Relaxed point defects in BeGeSb2 (I-42d)

Each is one defect in a periodic cell, named by the atoms that it adds and removes. Nearby atoms may have rearranged, and its site needn't be the most stable one. Unless it was free, the lattice is the bulk crystal's, which may come from another functional.

One interstitial K atom (Be32Ge32KSb64, charge +1), relaxed in r2SCAN+rVV10:
129
Lattice="11.6911 11.6911 0 -11.6911 11.6911 0 0 11.6911 11.744" pbc="T T T"
Ge -2.927 8.754 0.003
Ge 2.916 8.754 0.006
Be 5.803 11.732 0.003
Ge 2.916 14.599 0.016
Ge 8.766 14.601 0.006
Sb -1.289 4.381 1.45
Sb 4.551 10.23 1.448
Sb 4.583 16.056 1.441
Sb -1.316 22.051 1.424
Sb -4.568 7.299 1.483
Sb 1.271 7.3 1.483
Sb -7.106 10.24 1.455
Sb -1.291 10.223 1.451
Sb -4.583 13.134 1.492
Sb 1.279 13.128 1.487
Sb -10.411 13.163 1.48
Sb 7.11 13.156 1.48
Sb -1.314 15.932 1.47
Sb -7.138 16.065 1.454
Sb -4.67 18.989 1.494
K -1.524 18.988 1.472
Sb 1.474 18.994 1.477
Be -0.012 2.936 2.933
Ge 2.91 5.832 2.933
Be -5.85 8.773 2.935
Be -0.013 8.775 2.932
Be 5.809 8.795 2.95
Ge -2.935 11.672 2.937
Ge 2.919 11.678 2.941
Be -5.9 14.586 2.934
Be 5.838 14.617 2.937
Ge 8.758 17.522 2.936
Ge 2.908 23.367 2.92
Ge 8.733 11.715 2.96
Be -0.001 14.565 2.96
Ge 2.99 17.488 2.978
Be 0.074 20.541 2.988
Ge -3.08 17.37 3.105
Sb -1.472 7.475 4.399
Sb -4.392 10.036 4.402
Sb 1.451 10.038 4.397
Sb -7.342 13.299 4.405
Sb -1.477 13.3 4.419
Sb 4.382 13.318 4.405
Sb -10.242 15.888 4.4
Sb 1.452 15.877 4.397
Sb 7.298 15.885 4.4
Sb -7.324 19.162 4.406
Sb 4.402 19.169 4.423
Sb -4.391 21.726 4.407
Sb 1.478 21.769 4.445
Sb -1.468 25.028 4.409
Sb -4.515 15.769 4.521
Sb -1.467 19.136 4.54
Be -2.924 8.778 5.864
Be 2.923 8.786 5.862
Ge 0.003 11.677 5.876
Be -8.782 14.624 5.869
Be -2.921 14.593 5.9
Be 2.923 14.62 5.867
Be 8.76 14.624 5.867
Ge -5.885 17.535 5.912
Ge 0.03 17.493 5.931
Ge 5.845 17.518 5.881
Ge 11.684 17.528 5.868
Be -2.944 20.481 5.907
Be 2.922 20.456 5.872
Ge -5.846 23.371 5.878
Ge -0.022 23.382 5.888
Ge 5.832 23.36 5.866
Sb -1.649 10.234 7.339
Sb -4.232 13.14 7.326
Sb 1.638 13.147 7.323
Sb -10.043 18.991 7.301
Sb -4.214 18.99 7.337
Sb 1.653 18.995 7.346
Sb 7.477 18.996 7.311
Sb 4.173 21.917 7.339
Sb -4.207 24.84 7.324
Sb 1.63 24.836 7.32
Sb -1.648 27.757 7.341
Sb -7.511 16.061 7.37
Sb -1.649 16.054 7.37
Sb 4.196 16.068 7.355
Sb -7.489 21.914 7.353
Sb -1.647 21.913 7.371
Ge 0.024 8.789 8.759
Be -2.923 11.721 8.781
Be 2.919 11.7 8.803
Ge 0.002 14.604 8.809
Ge 5.836 14.602 8.804
Be -2.931 17.54 8.81
Be 2.919 17.538 8.815
Be 8.742 17.533 8.771
Be -8.777 17.552 8.797
Ge -0.008 20.442 8.817
Ge 5.797 20.437 8.77
Ge -5.851 20.451 8.807
Be -2.939 23.387 8.806
Be 2.9 23.387 8.806
Ge -0.026 26.273 8.79
Ge 5.83 26.295 8.821
Sb -1.462 30.53 10.149
Sb 7.182 22.197 10.162
Sb 1.484 27.887 10.226
Sb -1.47 12.978 10.259
Sb -4.386 16.241 10.278
Sb 1.459 16.244 10.282
Sb -7.296 18.8 10.256
Sb -1.472 18.804 10.277
Sb 4.372 18.809 10.278
Sb -10.235 22.101 10.275
Sb -4.389 22.087 10.278
Sb 1.453 22.084 10.281
Sb -1.47 24.635 10.267
Sb -7.31 24.655 10.272
Sb 4.35 24.664 10.275
Sb -4.391 27.938 10.271
Ge 8.616 20.598 11.584
Be 0.014 11.753 11.716
Be -5.84 17.548 11.738
Be -0.004 17.545 11.741
Be 5.822 17.529 11.732
Ge -8.698 20.487 11.701
Be -5.844 23.397 11.737
Be -0.005 23.385 11.742
Ge -2.96 26.249 11.722
Ge -8.765 26.293 11.742
Be 0.084 29.154 11.677
